Relaxed crystal structures

Cs2NaUBr6 (Fm-3m), relaxed in r2SCAN+rVV10:
{"group": "Fm-3m", "cell": {"a": 11.415}, "sites": [["Cs", "8c", 0.25, 0.25, 0.25], ["Na", "4a", 0, 0, 0], ["U", "4b", 0.5, 0.5, 0.5], ["Br", "24e", 0.2482, 0, 0]]}

Cs2NaGdBr6 (Fm-3m), relaxed in r2SCAN+rVV10:
{"group": "Fm-3m", "cell": {"a": 11.261}, "sites": [["Cs", "8c", 0.25, 0.25, 0.25], ["Na", "4a", 0, 0, 0], ["Gd", "4b", 0.5, 0.5, 0.5], ["Br", "24e", 0.2519, 0, 0]]}

Cs2NaCmBr6 (Fm-3m), relaxed in r2SCAN+rVV10:
{"group": "Fm-3m", "cell": {"a": 11.318}, "sites": [["Cs", "8c", 0.25, 0.25, 0.25], ["Na", "4a", 0, 0, 0], ["Cm", "4b", 0.5, 0.5, 0.5], ["Br", "24e", 0.2504, 0, 0]]}

Rb6NaO2I (Fm-3m), relaxed in r2SCAN+rVV10:
{"group": "Fm-3m", "cell": {"a": 11.286}, "sites": [["O", "8c", 0.25, 0.25, 0.25], ["Na", "4a", 0, 0, 0], ["I", "4b", 0.5, 0.5, 0.5], ["Rb", "24d", 0, 0.25, 0.25]]}

Cs2NaEuBr6 (Fm-3m), relaxed in r2SCAN+rVV10:
{"group": "Fm-3m", "cell": {"a": 11.305}, "sites": [["Cs", "8c", 0.25, 0.25, 0.25], ["Na", "4a", 0, 0, 0], ["Eu", "4b", 0.5, 0.5, 0.5], ["Br", "24e", 0.2505, 0, 0]]}

Cs2NaSbBr6 (Fm-3m), relaxed in r2SCAN+rVV10:
{"group": "Fm-3m", "cell": {"a": 11.242}, "sites": [["Cs", "8c", 0.25, 0.25, 0.25], ["Na", "4a", 0, 0, 0], ["Sb", "4b", 0.5, 0.5, 0.5], ["Br", "24e", 0.2526, 0, 0]]}
